Relaxed structures: Fm-3m LiCl(100) on I-42d AgInS2(101)

9 cells of LiCl(100) on 3 of AgInS2(101), with [011] along [1-3-1]; the film is strained by +0.8% and −4.7% in the plane and +1.5% along its normal. The learned potential PET-MAD placed the film on the substrate, for up to three pairs of terminations. DFT then relaxed up to 6 Å on each side of the interface, with the rest of the substrate held and the rest of the film rigid, and the same atoms of each slab alone.

The interface (30 Ag, 72 Cl, 30 In, 72 Li and 60 S atoms), relaxed in r2SCAN+rVV10:
264
Lattice="8.8153 6.3365 0 -8.8153 6.3365 0 0 0 60.48" pbc="T T F"
S -6.958 7.356 7.474
S -1.082 7.356 7.474
S 4.795 7.356 7.474
Ag -2.833 5.902 8.089
Ag 3.044 5.902 8.089
Ag 0.106 12.238 8.089
Ag 0.291 2.361 8.827
Ag -2.648 8.698 8.827
Ag 3.229 8.698 8.827
S -4.55 4.72 9.206
S 1.327 4.72 9.206
S -1.611 11.057 9.206
In -5.962 6.768 9.614
In -0.085 6.768 9.614
In 5.792 6.768 9.614
S -1.586 2.314 10.416
S -4.524 8.65 10.416
S 1.353 8.65 10.416
In -2.938 4.29 11.062
In 2.939 4.29 11.062
In 0.001 10.626 11.062
S -7.326 6.169 11.626
S -1.449 6.169 11.626
S 4.428 6.169 11.626
Ag 0 1.772 12.343
Ag -2.938 8.108 12.343
Ag 2.938 8.108 12.343
S -4.348 3.697 12.994
S 1.529 3.696 12.994
S -1.409 10.033 12.994
Ag -5.877 5.621 13.645
Ag 0 5.621 13.645
Ag 5.877 5.621 13.645
S -1.469 1.238 14.349
S -4.408 7.574 14.349
S 1.469 7.574 14.349
In -2.938 3.134 14.946
In 2.938 3.134 14.946
In 0 9.471 14.946
S -1.529 5.059 15.597
S 4.348 5.059 15.597
S 1.409 11.396 15.597
In 0 0.647 16.248
In -2.938 6.984 16.248
In 2.938 6.984 16.248
S 1.469 2.544 16.845
S -1.469 8.881 16.845
S 4.408 8.881 16.845
Ag -5.877 4.497 17.55
Ag 0 4.497 17.55
Ag 5.877 4.497 17.55
S -4.348 6.422 18.2
S 1.529 6.422 18.2
S 7.406 6.422 18.2
Ag -5.877 8.347 18.851
Ag 0 8.347 18.851
Ag 5.877 8.347 18.851
S -1.469 3.963 19.555
S 4.408 3.963 19.555
S 1.469 10.299 19.555
In -2.938 5.86 20.153
In 2.938 5.86 20.153
In 0 12.196 20.153
S 1.409 1.448 20.804
S -1.529 7.785 20.804
S 4.348 7.785 20.804
In 0 3.373 21.455
In -2.938 9.709 21.455
In 2.938 9.709 21.455
S -4.408 5.27 22.052
S 1.469 5.27 22.052
S -1.469 11.606 22.052
Ag -5.877 7.222 22.756
Ag 0 7.222 22.756
Ag 5.877 7.222 22.756
S -1.409 2.811 23.407
S -4.348 9.147 23.407
S 1.529 9.147 23.407
Ag -2.938 4.735 24.058
Ag 2.938 4.735 24.058
Ag 0 11.072 24.058
S -7.346 6.688 24.762
S -1.469 6.688 24.762
S 4.408 6.688 24.762
In 0 2.248 25.36
In -2.938 8.585 25.36
In 2.938 8.585 25.36
S -4.468 4.173 26.011
S 1.409 4.173 26.011
S -1.529 10.51 26.011
In -5.877 6.098 26.661
In 0 6.098 26.661
In 5.877 6.098 26.661
S -1.527 1.705 27.243
S -4.434 8.008 27.267
S 1.43 8.024 27.252
Ag 2.902 3.657 28.047
Ag -3.073 3.621 28.093
Ag -0.15 9.916 28.095
S -7.274 5.455 28.578
S -1.442 5.534 28.563
S 4.553 5.5 28.631
Ag -0.206 0.822 29.204
Ag 2.83 7.257 29.212
Ag -3.206 7.21 29.364
S 1.255 2.921 29.85
S -1.702 9.242 29.994
S 4.236 9.302 30.026
In -0.014 4.971 30.51
In -5.958 4.955 30.629
In 5.989 5.045 30.644
In 3.244 2.593 31.194
S 1.496 6.748 31.3
S 7.424 6.877 31.409
S -4.524 6.784 31.499
In 0.143 8.732 31.537
In -2.812 2.504 31.675
S -1.748 4.635 32.179
S 4.121 4.593 32.16
S 1.004 10.881 32.158
Cl 4.939 7.88 33.872
Cl -0.36 8.13 34.141
Li -0.808 5.431 34.403
Li 4.186 4.741 34.644
Li 0.427 10.782 34.639
Cl 1.747 5.361 34.867
Cl -7.962 6.792 34.939
Li 7.241 7.089 34.889
Li 2.118 7.801 34.867
Cl -2.15 11.025 34.853
Cl -3.135 6.026 35.036
Li -2.694 8.491 35.017
Cl -5.131 8.767 34.952
Cl 2.794 10.197 35.05
Li -3.559 3.658 35.141
Li -5.559 6.323 35.089
Li 1.278 2.883 35.206
Cl -1.118 3.16 35.158
Cl 4.226 5.012 37.444
Li 1.754 5.333 37.404
Cl 2.26 7.772 37.421
Li -2.136 10.982 37.371
Li -3.085 6.031 37.502
Li -8.034 6.7 37.476
Cl 7.12 7.064 37.501
Cl -2.597 8.522 37.482
Li -5.068 8.857 37.519
Li 2.728 10.257 37.497
Cl 0.286 10.562 37.487
Cl 1.314 2.87 37.606
Li -1.143 3.251 37.573
Cl -3.629 3.507 37.573
Cl -0.655 5.726 37.569
Cl -5.566 6.374 37.58
Li 4.71 7.402 37.744
Li -0.185 8.132 37.723
Li 1.286 2.86 40.117
Cl -1.162 3.212 40.117
Li -3.611 3.564 40.117
Li 4.225 4.972 40.117
Cl 1.776 5.324 40.117
Li -0.673 5.676 40.117
Cl -3.121 6.028 40.117
Li -5.57 6.38 40.117
Cl -8.019 6.732 40.117
Li 7.163 7.084 40.117
Cl 4.714 7.436 40.117
Li 2.266 7.788 40.117
Cl -0.183 8.14 40.117
Li -2.632 8.492 40.117
Cl -5.08 8.844 40.117
Cl 2.755 10.252 40.117
Li 0.307 10.604 40.117
Cl -2.142 10.956 40.117
Cl 1.286 2.86 42.696
Li -1.162 3.212 42.696
Cl -3.611 3.564 42.696
Cl 4.225 4.972 42.696
Li 1.776 5.324 42.696
Cl -0.673 5.676 42.696
Li -3.121 6.028 42.696
Cl -5.57 6.38 42.696
Li -8.019 6.732 42.696
Cl 7.163 7.084 42.696
Li 4.714 7.436 42.696
Cl 2.266 7.788 42.696
Li -0.183 8.14 42.696
Cl -2.632 8.492 42.696
Li -5.08 8.844 42.696
Li 2.755 10.252 42.696
Cl 0.307 10.604 42.696
Li -2.142 10.956 42.696
Li 1.286 2.86 45.274
Cl -1.162 3.212 45.274
Li -3.611 3.564 45.274
Li 4.225 4.972 45.274
Cl 1.776 5.324 45.274
Li -0.673 5.676 45.274
Cl -3.121 6.028 45.274
Li -5.57 6.38 45.274
Cl -8.019 6.732 45.274
Li 7.163 7.084 45.274
Cl 4.714 7.436 45.274
Li 2.266 7.788 45.274
Cl -0.183 8.14 45.274
Li -2.632 8.492 45.274
Cl -5.08 8.844 45.274
Cl 2.755 10.252 45.274
Li 0.307 10.604 45.274
Cl -2.142 10.956 45.274
Cl 1.286 2.86 47.853
Li -1.162 3.212 47.853
Cl -3.611 3.564 47.853
Cl 4.225 4.972 47.853
Li 1.776 5.324 47.853
Cl -0.673 5.676 47.853
Li -3.121 6.028 47.853
Cl -5.57 6.38 47.853
Li -8.019 6.732 47.853
Cl 7.163 7.084 47.853
Li 4.714 7.436 47.853
Cl 2.266 7.788 47.853
Li -0.183 8.14 47.853
Cl -2.632 8.492 47.853
Li -5.08 8.844 47.853
Li 2.755 10.252 47.853
Cl 0.307 10.604 47.853
Li -2.142 10.956 47.853
Cl -1.163 3.211 50.402
Cl 1.775 5.323 50.402
Cl -3.122 6.027 50.402
Cl -8.02 6.731 50.402
Cl 4.713 7.435 50.402
Cl -0.184 8.139 50.402
Cl -5.081 8.843 50.402
Cl 2.755 10.252 50.402
Cl -2.143 10.956 50.402
Li 1.28 2.865 50.47
Li -3.617 3.569 50.47
Li 4.218 4.977 50.47
Li -0.679 5.681 50.47
Li -5.576 6.385 50.47
Li 7.157 7.089 50.47
Li 2.26 7.793 50.47
Li -2.638 8.497 50.47
Li 0.3 10.609 50.47
Li -1.164 3.215 52.851
Li 1.775 5.327 52.851
Li -3.123 6.031 52.851
Li -8.02 6.735 52.851
Li 4.713 7.439 52.851
Li -0.184 8.143 52.851
Li -5.082 8.847 52.851
Li 2.754 10.255 52.851
Li -2.143 10.96 52.851
Cl 1.284 2.86 53.033
Cl -3.613 3.564 53.033
Cl 4.223 4.972 53.033
Cl -0.675 5.676 53.033
Cl -5.572 6.38 53.033
Cl 7.161 7.084 53.033
Cl 2.264 7.788 53.033
Cl -2.633 8.492 53.033
Cl 0.305 10.604 53.033

The strained slab of Fm-3m LiCl(100) alone (72 Cl and 72 Li atoms), relaxed in r2SCAN+rVV10:
144
Lattice="8.8153 6.3365 0 -8.8153 6.3365 0 0 0 32" pbc="T T F"
Cl -1.167 3.222 6.95
Cl 1.771 5.335 6.949
Cl -3.127 6.038 6.948
Cl 4.707 7.447 6.948
Cl -0.188 8.15 6.949
Cl 2.749 10.261 6.949
Cl -2.15 10.967 6.949
Cl -8.024 6.742 6.95
Cl -5.086 8.852 6.95
Li 1.278 2.866 7.146
Li -3.615 3.577 7.141
Li 4.219 4.986 7.142
Li -0.676 5.688 7.141
Li -5.573 6.392 7.143
Li 7.158 7.1 7.143
Li 2.261 7.801 7.141
Li -2.636 8.506 7.141
Li 0.301 10.619 7.142
Li -1.166 3.224 9.504
Li 1.772 5.339 9.5
Li -3.125 6.044 9.501
Li -8.024 6.744 9.504
Li 4.709 7.453 9.497
Li -0.189 8.154 9.499
Li -5.087 8.858 9.498
Li 2.751 10.263 9.501
Li -2.147 10.97 9.502
Cl 1.28 2.871 9.583
Cl -3.617 3.576 9.583
Cl 4.219 4.983 9.584
Cl -0.678 5.687 9.584
Cl -5.576 6.392 9.584
Cl 7.157 7.096 9.585
Cl 2.259 7.8 9.584
Cl -2.638 8.505 9.582
Cl 0.301 10.616 9.584
Li 1.28 2.873 12.136
Cl -1.169 3.225 12.136
Li -3.618 3.577 12.136
Li 4.218 4.985 12.136
Cl 1.769 5.337 12.136
Li -0.679 5.689 12.136
Cl -3.128 6.041 12.136
Li -5.577 6.393 12.136
Cl -8.025 6.745 12.136
Li 7.157 7.097 12.136
Cl 4.708 7.449 12.136
Li 2.259 7.801 12.136
Cl -0.19 8.153 12.136
Li -2.638 8.505 12.136
Cl -5.087 8.857 12.136
Cl 2.749 10.265 12.136
Li 0.3 10.617 12.136
Cl -2.148 10.969 12.136
Cl 1.28 2.873 14.715
Li -1.169 3.225 14.715
Cl -3.618 3.577 14.715
Cl 4.218 4.985 14.715
Li 1.769 5.337 14.715
Cl -0.679 5.689 14.715
Li -3.128 6.041 14.715
Cl -5.577 6.393 14.715
Li -8.025 6.745 14.715
Cl 7.157 7.097 14.715
Li 4.708 7.449 14.715
Cl 2.259 7.801 14.715
Li -0.19 8.153 14.715
Cl -2.638 8.505 14.715
Li -5.087 8.857 14.715
Li 2.749 10.265 14.715
Cl 0.3 10.617 14.715
Li -2.148 10.969 14.715
Li 1.28 2.873 17.294
Cl -1.169 3.225 17.294
Li -3.618 3.577 17.294
Li 4.218 4.985 17.294
Cl 1.769 5.337 17.294
Li -0.679 5.689 17.294
Cl -3.128 6.041 17.294
Li -5.577 6.393 17.294
Cl -8.025 6.745 17.294
Li 7.157 7.097 17.294
Cl 4.708 7.449 17.294
Li 2.259 7.801 17.294
Cl -0.19 8.153 17.294
Li -2.638 8.505 17.294
Cl -5.087 8.857 17.294
Cl 2.749 10.265 17.294
Li 0.3 10.617 17.294
Cl -2.148 10.969 17.294
Cl 1.28 2.873 19.872
Li -1.169 3.225 19.872
Cl -3.618 3.577 19.872
Cl 4.218 4.985 19.872
Li 1.769 5.337 19.872
Cl -0.679 5.689 19.872
Li -3.128 6.041 19.872
Cl -5.577 6.393 19.872
Li -8.025 6.745 19.872
Cl 7.157 7.097 19.872
Li 4.708 7.449 19.872
Cl 2.259 7.801 19.872
Li -0.19 8.153 19.872
Cl -2.638 8.505 19.872
Li -5.087 8.857 19.872
Li 2.749 10.265 19.872
Cl 0.3 10.617 19.872
Li -2.148 10.969 19.872
Cl -1.17 3.224 22.421
Cl 1.769 5.336 22.421
Cl -3.129 6.04 22.421
Cl -8.026 6.744 22.421
Cl 4.707 7.448 22.421
Cl -0.19 8.152 22.421
Cl -5.088 8.857 22.421
Cl 2.748 10.265 22.421
Cl -2.149 10.969 22.421
Li 1.274 2.878 22.489
Li -3.624 3.582 22.489
Li 4.212 4.99 22.489
Li -0.686 5.694 22.489
Li -5.583 6.398 22.489
Li 7.15 7.102 22.489
Li 2.253 7.806 22.489
Li -2.644 8.51 22.489
Li 0.294 10.622 22.489
Li -1.17 3.228 24.87
Li 1.768 5.34 24.87
Li -3.129 6.044 24.87
Li -8.027 6.748 24.87
Li 4.707 7.452 24.87
Li -0.191 8.156 24.87
Li -5.088 8.861 24.87
Li 2.748 10.269 24.87
Li -2.15 10.973 24.87
Cl 1.278 2.873 25.052
Cl -3.619 3.577 25.052
Cl 4.216 4.985 25.052
Cl -0.681 5.689 25.052
Cl -5.578 6.393 25.052
Cl 7.155 7.097 25.052
Cl 2.257 7.801 25.052
Cl -2.64 8.505 25.052
Cl 0.298 10.617 25.052

The interface (30 Ag, 72 Cl, 30 In, 72 Li and 60 S atoms), relaxed in r2SCAN+rVV10:
264
Lattice="8.8153 6.3365 0 -8.8153 6.3365 0 0 0 60.48" pbc="T T F"
S -4.534 4.84 7.49
S 1.343 4.84 7.49
S -1.595 11.176 7.49
S -1.465 2.443 8.395
S -4.404 8.779 8.395
S 1.473 8.779 8.395
In -5.5 6.646 8.692
In 0.377 6.646 8.692
In 6.254 6.646 8.692
In -2.928 4.234 9.208
In 2.949 4.234 9.208
In 0.01 10.57 9.208
S -7.504 6.24 10.002
S -1.627 6.24 10.002
S 4.25 6.24 10.002
Ag -0.201 1.953 10.512
Ag -3.14 8.29 10.512
Ag 2.737 8.29 10.512
S -4.314 3.68 11.223
S 1.563 3.679 11.223
S -1.376 10.016 11.223
Ag -5.857 5.591 11.842
Ag 0.02 5.591 11.842
Ag 5.897 5.591 11.842
S -1.469 1.238 12.595
S -4.408 7.574 12.595
S 1.469 7.574 12.595
In -2.938 3.134 13.192
In 2.938 3.134 13.192
In 0 9.471 13.192
S -1.529 5.059 13.843
S 4.348 5.059 13.843
S 1.409 11.396 13.843
In 0 0.647 14.494
In -2.938 6.984 14.494
In 2.938 6.984 14.494
S 1.469 2.544 15.091
S -1.469 8.881 15.091
S 4.408 8.881 15.091
Ag -5.877 4.497 15.796
Ag 0 4.497 15.796
Ag 5.877 4.497 15.796
S -4.348 6.422 16.446
S 1.529 6.422 16.446
S 7.406 6.422 16.446
Ag -5.877 8.347 17.097
Ag 0 8.347 17.097
Ag 5.877 8.347 17.097
S -1.469 3.963 17.801
S 4.408 3.963 17.801
S 1.469 10.299 17.801
In -2.938 5.86 18.399
In 2.938 5.86 18.399
In 0 12.196 18.399
S 1.409 1.448 19.05
S -1.529 7.785 19.05
S 4.348 7.785 19.05
In 0 3.373 19.701
In -2.938 9.709 19.701
In 2.938 9.709 19.701
S -4.408 5.27 20.298
S 1.469 5.27 20.298
S -1.469 11.606 20.298
Ag -5.877 7.222 21.002
Ag 0 7.222 21.002
Ag 5.877 7.222 21.002
S -1.409 2.811 21.653
S -4.348 9.147 21.653
S 1.529 9.147 21.653
Ag -2.938 4.735 22.304
Ag 2.938 4.735 22.304
Ag 0 11.072 22.304
S -7.346 6.688 23.008
S -1.469 6.688 23.008
S 4.408 6.688 23.008
In 0 2.248 23.606
In -2.938 8.585 23.606
In 2.938 8.585 23.606
S -4.468 4.173 24.257
S 1.409 4.173 24.257
S -1.529 10.51 24.257
In -5.877 6.098 24.907
In 0 6.098 24.907
In 5.877 6.098 24.907
S -1.469 1.659 25.505
S -4.408 7.995 25.505
S 1.469 7.995 25.505
Ag -2.938 3.611 26.209
Ag 2.938 3.611 26.209
Ag 0 9.948 26.209
S -7.286 5.536 26.86
S -1.409 5.536 26.86
S 4.468 5.536 26.86
Ag 0.061 1.167 27.499
Ag -2.841 7.53 27.46
Ag 3.006 7.503 27.482
S 1.493 3.131 28.244
S -1.463 9.497 28.241
S 4.402 9.482 28.219
In -5.905 5 28.832
In -0.019 4.989 28.828
In 5.857 5.027 28.844
S -4.495 6.972 29.338
S 1.348 6.983 29.358
S 7.216 7.019 29.387
In -3.028 2.571 30.196
In 2.966 2.555 30.169
In -0.048 8.879 30.187
S -1.566 4.541 30.732
S 1.357 10.875 30.718
S 4.326 4.569 30.757
Ag 0.229 0.503 30.979
Ag -2.744 6.896 31.003
Ag 3.136 6.954 30.987
Ag 0.125 3.282 31.821
Ag -2.836 9.687 31.993
Ag 2.986 9.787 32.118
S 1.918 1.793 32.214
S -1.05 8.115 32.251
S 4.772 8.2 32.267
Cl -5.627 5.285 34.606
Li -6.194 7.837 34.74
Cl -1.775 10.999 34.733
Cl -3.735 8.18 34.808
Li -1.197 8.492 34.826
Cl 1.282 8.858 34.849
Cl 0.159 1.11 34.98
Cl -2.664 3.249 35.03
Cl 2.15 3.983 34.972
Li -3.206 5.694 35.048
Cl -0.747 6.007 34.966
Li 6.538 7.116 35.047
Li 0.719 11.334 35.012
Li 4.596 4.292 35.125
Li 1.674 6.404 35.127
Cl 4.119 6.705 35.086
Li 3.744 9.164 35.066
Li -0.258 3.585 35.196
Li -3.709 8.158 37.42
Li 1.197 8.86 37.441
Li 0.227 1.115 37.47
Li -2.712 3.228 37.504
Li 2.183 3.914 37.481
Cl -3.236 5.718 37.511
Li -0.772 6.069 37.471
Li 4.133 6.749 37.533
Cl -6.141 7.78 37.474
Cl -1.255 8.531 37.454
Cl 3.641 9.247 37.536
Li -1.737 10.965 37.493
Cl 0.719 11.311 37.477
Cl -0.263 3.582 37.599
Cl 4.642 4.259 37.552
Li -5.664 5.361 37.551
Cl 1.673 6.415 37.575
Cl 6.591 7.078 37.556
Cl 0.218 1.117 40.097
Cl -2.72 3.23 40.097
Li -0.272 3.582 40.097
Cl 2.177 3.934 40.097
Li 4.625 4.286 40.097
Cl -5.659 5.342 40.097
Li -3.21 5.694 40.097
Cl -0.762 6.046 40.097
Li 1.687 6.398 40.097
Cl 4.136 6.75 40.097
Li 6.585 7.102 40.097
Li -6.149 7.806 40.097
Cl -3.7 8.158 40.097
Li -1.251 8.51 40.097
Cl 1.197 8.862 40.097
Li 3.646 9.214 40.097
Cl -1.741 10.974 40.097
Li 0.708 11.326 40.097
Li 0.218 1.117 42.676
Li -2.72 3.23 42.676
Cl -0.272 3.582 42.676
Li 2.177 3.934 42.676
Cl 4.625 4.286 42.676
Li -5.659 5.342 42.676
Cl -3.21 5.694 42.676
Li -0.762 6.046 42.676
Cl 1.687 6.398 42.676
Li 4.136 6.75 42.676
Cl 6.585 7.102 42.676
Cl -6.149 7.806 42.676
Li -3.7 8.158 42.676
Cl -1.251 8.51 42.676
Li 1.197 8.862 42.676
Cl 3.646 9.214 42.676
Li -1.741 10.974 42.676
Cl 0.708 11.326 42.676
Cl 0.218 1.117 45.255
Cl -2.72 3.23 45.255
Li -0.272 3.582 45.255
Cl 2.177 3.934 45.255
Li 4.625 4.286 45.255
Cl -5.659 5.342 45.255
Li -3.21 5.694 45.255
Cl -0.762 6.046 45.255
Li 1.687 6.398 45.255
Cl 4.136 6.75 45.255
Li 6.585 7.102 45.255
Li -6.149 7.806 45.255
Cl -3.7 8.158 45.255
Li -1.251 8.51 45.255
Cl 1.197 8.862 45.255
Li 3.646 9.214 45.255
Cl -1.741 10.974 45.255
Li 0.708 11.326 45.255
Li 0.218 1.117 47.833
Li -2.72 3.23 47.833
Cl -0.272 3.582 47.833
Li 2.177 3.934 47.833
Cl 4.625 4.286 47.833
Li -5.659 5.342 47.833
Cl -3.21 5.694 47.833
Li -0.762 6.046 47.833
Cl 1.687 6.398 47.833
Li 4.136 6.75 47.833
Cl 6.585 7.102 47.833
Cl -6.149 7.806 47.833
Li -3.7 8.158 47.833
Cl -1.251 8.51 47.833
Li 1.197 8.862 47.833
Cl 3.646 9.214 47.833
Li -1.741 10.974 47.833
Cl 0.708 11.326 47.833
Cl 0.219 1.117 50.382
Cl -2.72 3.229 50.382
Cl 2.178 3.933 50.382
Cl -5.658 5.341 50.382
Cl -0.761 6.045 50.382
Cl 4.137 6.749 50.382
Cl -3.699 8.157 50.382
Cl 1.198 8.861 50.382
Cl -1.74 10.973 50.382
Li -0.266 3.587 50.45
Li 4.632 4.291 50.45
Li -3.204 5.699 50.45
Li 1.693 6.403 50.45
Li 6.591 7.107 50.45
Li -6.143 7.811 50.45
Li -1.245 8.515 50.45
Li 3.652 9.219 50.45
Li 0.714 11.331 50.45
Li 0.219 1.121 52.831
Li -2.719 3.233 52.831
Li 2.178 3.937 52.831
Li -5.658 5.345 52.831
Li -0.76 6.049 52.831
Li 4.137 6.753 52.831
Li -3.699 8.161 52.831
Li 1.199 8.865 52.831
Li -1.74 10.977 52.831
Cl -0.27 3.581 53.013
Cl 4.627 4.285 53.013
Cl -3.208 5.694 53.013
Cl 1.689 6.398 53.013
Cl 6.586 7.102 53.013
Cl -6.147 7.806 53.013
Cl -1.25 8.51 53.013
Cl 3.648 9.214 53.013
Cl 0.709 11.326 53.013
